Relaxed surfaces of MnFeCo (Cmcm)

Miller indices refer to the conventional cell with roughly a = 4.0 Å, b = 8.8 Å, c = 4.0 Å. A slab's termination, or an adsorbate's site, needn't be the most stable one. Unless it was free, the lattice is the bulk crystal's, which may come from another functional.

A (010) slab (6 Co, 6 Fe and 6 Mn atoms, net moment 49.9 μB), relaxed in r2SCAN:
18
Lattice="4.0774 0 0 0 4.0836 0 0 0 25.8956" pbc="T T F"
Mn 2.039 3.063 7.034
Fe 0 1.021 7.285
Co 2.039 1.021 8.512
Co 0 3.063 8.52
Fe 2.039 3.063 9.941
Mn 0 1.021 9.963
Fe 2.039 1.021 11.566
Mn 0 3.063 11.554
Co 0 1.021 12.938
Co 2.039 3.063 12.958
Mn 2.039 1.021 14.341
Fe 0 3.063 14.33
Mn 2.039 3.063 15.933
Fe 0 1.021 15.955
Co 2.039 1.021 17.376
Co 0 3.063 17.383
Fe 2.039 3.063 18.611
Mn 0 1.021 18.862

A (001) slab (6 Co, 6 Fe and 6 Mn atoms, net moment 49.3 μB), relaxed in r2SCAN:
18
Lattice="4.0774 0 0 -2.0387 4.4078 0 0 0 24.489" pbc="T T F"
Mn 0 0.797 7.021
Co 2.039 2.248 7.227
Fe 0 3.526 7.283
Fe 2.039 0.831 9.168
Co 0 2.172 9.187
Mn 2.039 3.628 9.171
Mn 0 0.803 11.232
Co 2.039 2.218 11.22
Fe 0 3.575 11.231
Fe 2.039 0.832 13.258
Co 0 2.19 13.269
Mn 2.039 3.605 13.257
Mn 0 0.78 15.318
Co 2.039 2.236 15.302
Fe 0 3.576 15.321
Fe 2.039 0.882 17.206
Co 0 2.16 17.262
Mn 2.039 3.611 17.468

A (100) slab (12 Co, 12 Fe and 12 Mn atoms, net moment 97.9 μB), relaxed in r2SCAN:
36
Lattice="4.0836 0 0 0 8.8157 0 0 0 24.4735" pbc="T T F"
Mn 3.063 0.868 7.088
Mn 1.021 7.948 7.088
Co 1.021 2.304 7.218
Co 3.063 6.512 7.218
Fe 3.063 3.598 7.27
Fe 1.021 5.217 7.27
Fe 1.021 0.823 9.126
Fe 3.063 7.993 9.126
Co 3.063 2.202 9.192
Mn 1.021 3.605 9.224
Mn 3.063 5.21 9.224
Co 1.021 6.614 9.192
Mn 3.063 0.799 11.217
Co 1.021 2.181 11.221
Fe 3.063 3.577 11.232
Fe 1.021 5.239 11.232
Co 3.063 6.635 11.221
Mn 1.021 8.017 11.217
Fe 1.021 0.831 13.241
Fe 3.063 7.984 13.241
Co 3.063 2.227 13.253
Mn 1.021 3.609 13.256
Mn 3.063 5.207 13.256
Co 1.021 6.589 13.253
Mn 3.063 0.803 15.249
Mn 1.021 8.013 15.249
Co 1.021 2.206 15.281
Fe 3.063 3.585 15.347
Fe 1.021 5.231 15.347
Co 3.063 6.61 15.281
Fe 1.021 0.81 17.203
Fe 3.063 8.006 17.203
Co 3.063 2.104 17.255
Co 1.021 6.712 17.255
Mn 1.021 3.54 17.386
Mn 3.063 5.276 17.386

A (110) slab (6 Co, 6 Fe and 6 Mn atoms, net moment 50.3 μB), relaxed in r2SCAN:
18
Lattice="4.0836 0 0 0 4.8565 0 0 0 24.7072" pbc="T T F"
Mn 1.021 2.437 7.103
Co 3.063 3.83 7.809
Fe 1.021 0.069 8.419
Fe 3.063 1.623 8.972
Co 1.021 2.837 9.547
Mn 3.063 4.143 10.178
Mn 1.021 0.726 10.876
Co 3.063 1.99 11.403
Fe 1.021 3.256 12.009
Fe 3.063 4.746 12.698
Co 1.021 1.155 13.304
Mn 3.063 2.419 13.831
Mn 1.021 3.858 14.53
Co 3.063 0.308 15.16
Fe 1.021 1.522 15.736
Fe 3.063 3.076 16.288
Co 1.021 4.172 16.898
Mn 3.063 0.708 17.604
